Relaxed structures: amorphous Si57B43 oxynitride with 54% N

A learned potential made each cell by melting and quenching, and DFT then relaxed it at 0 K.

A cell of the glass, with its volume free (B18N32O27Si24), relaxed in r2SCAN+rVV10:
101
Lattice="10.5769 0 0 0 10.5769 0 0 0 10.5769" pbc="T T T"
Si 4.895 4.659 0.214
N 0.016 2.586 0.355
B 6.046 7.603 0.47
Si 10.02 8.814 0.613
N 1.985 0.708 0.706
N 5.861 6.148 0.66
Si 9.11 3.248 0.923
O 4.193 1.509 0.977
Si 10.461 6.015 1.131
Si 7.464 9.821 1.056
N 9.146 4.962 1.34
O 6.968 8.242 1.313
B 3.25 0.581 1.373
N 9.162 10.066 1.434
Si 1.182 2.019 1.456
O 1.334 5.484 1.657
O 6.397 0.243 1.759
N 4.131 4.835 1.793
N 10.117 7.563 1.785
O 2.178 3.096 2.102
Si 2.524 4.661 2.333
Si 5.525 5.762 2.352
N 3.628 10.5 2.561
N 8.823 2.948 2.681
Si 10.111 0.011 2.801
O 0.494 1.345 2.752
Si 5.252 0.641 2.885
Si 8.365 4.634 2.875
B 0.239 7.975 2.94
N 6.645 4.633 3.02
N 0.742 9.373 3.104
O 5.242 2.234 3.182
O 5.343 7.032 3.356
Si 2.465 9.594 3.538
N 3.097 7.967 3.564
O 9.009 0.679 3.777
B 9.144 2.083 3.8
N 0.511 6.992 3.944
N 2.411 5.107 4.031
Si 5.867 3.452 4.092
B 4.483 7.812 4.07
N 8.909 5.611 4.193
O 5.824 10.536 4.218
Si 2.141 6.812 4.402
B 10.198 6.151 4.661
Si 3.278 3.925 4.879
O 2.594 2.489 5.043
O 2.579 10.397 4.966
O 6.906 2.71 5.061
N 4.815 4.257 5.08
N 9.292 2.606 5.198
B 8.048 6.066 5.192
N 4.801 8.406 5.38
B 7.981 2.136 5.599
O 7.43 9.005 5.592
Si 5.979 9.679 5.553
Si 2.297 1.11 5.888
O 10.502 5.941 5.981
N 2.29 7.329 6.029
N 7.584 6.672 6.215
O 0.737 1.068 6.297
O 7.878 1.069 6.429
Si 10.317 2.342 6.518
B 7.736 8.041 6.54
O 0.77 3.611 6.665
Si 3.778 7.944 6.663
N 5.761 0.1 6.985
Si 1.032 6.612 6.955
O 3.238 1.159 7.216
B 6.815 1.051 7.322
O 4.347 6.7 7.575
O 3.615 9.217 7.674
B 1.441 4.012 7.787
N 1.926 5.357 7.786
N 8.269 8.48 7.814
Si 4.297 0.109 7.878
N 0.306 7.708 8.046
N 9.677 2.307 8.165
N 7.044 1.989 8.399
B 9.536 8.095 8.421
Si 3.293 6.013 8.597
B 8.406 2.353 8.802
O 1.609 3.122 8.831
B 8.019 9.058 9.156
O 0.751 0.533 9.263
Si 0.388 2.136 9.301
N 4.783 0.375 9.52
O 3.951 4.905 9.522
O 2.699 7.244 9.471
Si 1.147 7.631 9.575
B 6.725 2.665 9.664
N 9.17 8.465 9.797
B 5.685 9.784 9.871
N 7.151 9.944 9.903
N 8.082 2.874 10.171
N 5.456 2.991 10.237
O 0.294 6.365 10.186
O 5.274 8.486 10.221
B 1.324 10.439 10.318
B 4.795 1.662 10.352
N 1.054 9.033 10.559

A cell of the glass, with its volume free (B18N32O27Si24), relaxed in r2SCAN+rVV10:
101
Lattice="10.4654 0 0 0 10.4654 0 0 0 10.4654" pbc="T T T"
N 0.611 10.316 0.043
Si 6.019 1.674 0.183
N 8.124 5.011 0.232
O 5.979 6.45 0.245
N 7.721 1.787 0.323
N 3.567 6.15 0.326
N 5.664 10.417 0.488
N 8.536 7.704 0.604
B 1.645 0.633 0.707
N 1.666 2.053 0.758
N 5.843 3.287 0.891
Si 7.734 3.448 0.919
N 9.706 3.486 0.91
B 9.4 4.897 0.917
B 0.873 9.486 1.219
B 8.386 0.96 1.309
N 2.188 9.99 1.548
B 6.484 9.82 1.621
O 3.307 3.713 1.83
N 10.125 5.785 1.776
N 7.835 10.184 1.82
Si 9.503 7.395 1.948
Si 3.307 6.401 1.985
N 10.419 8.846 2.122
N 9.552 1.208 2.218
Si 4.87 3.974 2.174
O 3.401 8.028 2.162
Si 2.094 2.753 2.28
B 0.739 5.096 2.509
O 5.885 8.938 2.471
O 8.006 3.498 2.569
B 2.967 9.259 2.566
N 4.699 5.643 2.734
N 1.871 5.955 2.809
Si 9.302 10.07 2.797
Si 9.543 2.84 2.856
N 0.75 3.667 2.896
O 2.753 1.547 3.128
O 8.698 7.423 3.393
O 5.215 3.061 3.492
B 6.038 8.883 3.831
B 1.822 6.676 4.046
N 3.084 9.713 3.967
B 2.623 0.62 4.116
Si 4.638 6.317 4.307
O 9.419 9.643 4.4
O 9.158 2.463 4.476
O 6.532 10.018 4.494
N 5.614 7.73 4.566
Si 9.612 8.018 4.639
N 3.062 7.02 4.652
N 0.635 7.131 4.754
Si 5.194 3.473 5.032
O 2.033 1.086 5.255
O 10.333 4.704 5.295
Si 3.065 8.575 5.371
N 4.911 5.104 5.467
Si 8.14 2.466 5.744
O 3.984 2.722 5.841
N 6.737 3.481 5.813
B 7.14 10.162 5.754
Si 10.426 6.191 6.035
O 7.66 0.923 6.085
N 9.195 7.371 6.187
O 1.814 9.194 6.224
Si 5.748 7.921 6.262
Si 2.629 2.062 6.393
Si 10.463 3.9 6.731
Si 6.148 4.932 6.672
N 7.036 9.008 6.651
N 4.169 8.304 6.764
N 6.58 6.537 6.908
O 9.053 3.114 6.963
N 1.232 2.766 7.067
Si 7.895 7.608 7.233
O 0.23 5.401 7.485
N 3.175 0.956 7.601
Si 1.966 10.098 7.573
N 0.54 0.418 8.065
B 0.578 1.845 8.055
O 5.775 4.258 8.159
B 4.34 0.941 8.397
O 2.949 6.388 8.359
Si 3.546 7.938 8.35
O 2.335 8.975 8.683
O 4.891 10.235 8.694
B 4.852 3.524 8.793
N 8.076 7.339 8.874
O 5.101 2.051 9.067
O 10.435 2.495 9.084
O 3.616 3.911 9.1
O 9.462 9.252 9.102
B 10.452 10.184 9.275
Si 2.793 5.266 9.57
N 4.667 8.188 9.69
B 8.814 8.226 9.729
B 5.108 9.566 9.883
O 1.397 4.573 10.054
Si 7.541 6.521 10.298
Si 0.585 3.147 10.413
B 4.769 6.961 10.429

A cell of the glass, with its volume free (B18N32O27Si24), relaxed in r2SCAN+rVV10:
101
Lattice="10.86 0 0 0 10.86 0 0 0 10.86" pbc="T T T"
O 1.491 2.457 0.157
B 2.089 10.422 0.26
O 5.696 1.772 0.415
B 2.856 2.547 0.444
B 5.991 7.87 0.521
N 7.921 3.002 0.748
N 9.835 9.644 0.668
B 8.853 8.565 0.839
O 9.863 1.413 1.298
N 1.437 0.006 1.391
N 5.391 8.524 1.481
B 8.85 2.281 1.607
Si 10.575 10.849 1.592
N 3.341 1.951 1.675
Si 5.046 2.053 1.863
O 8.176 8.126 1.957
Si 7.402 3.744 2.262
Si 2.404 0.802 2.612
N 5.63 3.51 2.552
N 7.824 5.319 2.626
Si 4.624 7.599 2.603
N 2.913 7.678 2.657
B 6.707 5.93 2.82
O 8.54 2.687 2.904
B 2.303 6.402 2.934
O 5.416 0.908 2.964
N 5.359 6.131 3.003
N 2.936 5.035 3.126
B 7.858 8.716 3.141
O 10.659 10.495 3.191
Si 4.598 4.62 3.475
N 0.972 6.31 3.488
O 8.43 9.906 3.498
N 3.392 10.497 3.53
O 1.471 1.515 3.711
B 9.762 9.654 3.719
B 4.811 0.039 3.802
O 0.438 3.608 3.835
O 7.008 8.121 4.029
Si 2.914 8.859 3.981
Si 1.503 4.777 4.105
B 0.438 2.287 4.193
O 4.543 8.329 4.22
O 10.113 8.475 4.276
Si 0.424 7.431 4.658
N 5.704 10.456 4.915
Si 5.917 8.791 5.047
O 8.048 1.326 5.074
O 10.385 1.803 5.056
N 4.63 4.269 5.167
N 1.869 8.301 5.233
B 9.209 1.656 5.735
Si 6.712 0.706 5.772
N 1.875 4.835 5.798
O 10.599 6.514 5.787
O 5.721 1.907 6.227
Si 3.503 4.971 6.342
O 5.927 8.043 6.446
Si 5.453 3.479 6.479
N 3.873 6.665 6.535
Si 0.619 5.553 6.79
Si 2.533 7.745 6.808
O 6.892 4.166 6.929
B 5.212 6.985 7.001
O 7.366 10.711 7.006
N 9.225 1.745 7.193
N 10.403 4.498 7.516
N 4.165 3.947 7.611
O 3.095 9.078 7.555
N 1.46 6.742 7.744
Si 10.24 2.864 8.034
Si 8.338 0.594 8.106
N 5.806 6.312 8.105
Si 6.86 4.998 8.355
N 0.795 2.126 8.545
O 9.272 10.349 8.834
N 5.174 10.352 8.915
Si 3.788 9.473 8.996
Si 9.708 5.006 9.105
N 8.189 5.818 9.06
B 6.093 0.329 9.188
O 0.249 8.533 9.23
N 7.194 1.184 9.291
O 9.297 3.38 9.324
Si 4.422 4.138 9.35
B 5.288 6.683 9.434
Si 0.846 6.993 9.383
N 6.134 3.857 9.498
O 4.224 7.888 9.507
B 1.126 2.336 9.766
Si 9.785 9.182 9.829
B 7.819 6.934 9.918
N 4.186 5.722 9.96
N 10.803 5.794 9.998
B 3.346 6.837 10.029
N 2.701 10.118 10.059
O 3.61 3.127 10.337
Si 6.861 2.549 10.362
N 6.425 7.077 10.369
O 2.127 7.178 10.405
N 8.672 8 10.387

A cell of the glass, with its volume free (B18N32O27Si24), relaxed in r2SCAN+rVV10:
101
Lattice="10.8368 0 0 0 10.8368 0 0 0 10.8368" pbc="T T T"
N 9.979 6.49 0.022
N 6.977 0.719 0.079
N 2.117 2.211 0.092
N 2.127 7.561 0.11
N 1.777 10.443 0.09
N 4.541 6.197 0.279
O 6.961 9.095 0.296
B 5.635 8.799 0.601
Si 2.813 9.117 0.624
Si 0.139 10.294 0.639
Si 0.644 7.09 0.832
N 10.569 8.61 0.803
B 6.048 0.644 1.121
N 6.888 5.054 1.169
Si 0.022 4.45 1.337
B 4.552 6.901 1.525
B 8.015 4.662 1.618
O 5.489 7.926 1.653
Si 2.132 2.585 1.803
O 2.992 4.001 1.943
N 0.964 5.808 1.923
N 5.126 0.43 1.97
N 9.257 4.272 2.018
O 0.076 0.129 2.096
N 0.571 3.121 2.309
N 3.065 9.333 2.341
O 2.649 1.274 2.52
N 3.53 6.784 2.502
Si 2.519 5.399 2.672
Si 3.749 0.109 2.936
B 3.512 8.176 3.072
Si 9.925 3.167 3.187
O 9.211 1.72 3.276
Si 10.118 0.38 3.456
O 9.14 9.939 3.706
O 2.517 5.037 4.248
O 4.106 8.347 4.27
N 3.96 0.214 4.57
O 7.519 3.846 4.731
N 9.918 4.013 4.677
N 0.262 0.477 4.833
O 8.253 8.187 4.92
B 8.857 9.383 4.916
B 4.713 1.2 5.022
B 8.617 4.571 5.079
O 6.101 6.844 5.265
N 5.415 2.21 5.482
Si 4.64 7.517 5.503
B 0.878 1.235 5.912
Si 6.817 2.873 5.885
Si 2.59 5.186 5.855
Si 7.55 7.145 5.942
Si 0.102 3.906 6.025
N 8.574 5.744 5.999
B 10.58 10.673 6.04
N 1.212 2.603 6.072
N 9.285 10.073 6.176
O 1.007 5.252 6.284
N 3.487 6.524 6.275
O 7.986 1.724 6.391
O 6.654 10.267 6.459
O 3.136 3.915 6.743
Si 8.034 0.177 6.865
O 0.643 0.309 6.989
N 4.611 8.411 6.981
B 2.146 3.067 7.136
O 6.819 3.958 7.135
B 9.183 5.356 7.237
N 9.849 4.011 7.375
B 3.79 7.305 7.466
N 7.261 7.951 7.497
Si 5.962 9.224 7.514
O 1.8 2.857 8.428
B 9.413 3.161 8.444
N 9.206 6.157 8.421
N 8.1 0.206 8.699
O 9.913 1.899 8.718
Si 6.837 3.697 8.723
O 3.472 7.052 8.736
O 6.127 2.231 8.768
Si 8.013 7.305 8.842
N 5.567 10.302 8.804
Si 6.52 0.808 9.275
B 9.367 0.821 9.322
N 8.445 3.8 9.399
O 5.761 4.596 9.484
B 4.452 10.281 9.739
O 3.649 0.577 9.785
Si 9.643 5.128 9.777
O 8.844 8.496 9.786
Si 1.676 3.522 9.897
O 2.517 4.917 9.896
O 6.99 6.755 9.938
Si 3.153 6.378 10.157
N 0.119 4.155 10.44
Si 8.042 10.119 10.439
N 9.663 0.042 10.496
B 2.493 0.827 10.532
Si 6.07 5.624 10.688
N 4.406 9.248 10.73
B 9.687 7.896 10.763
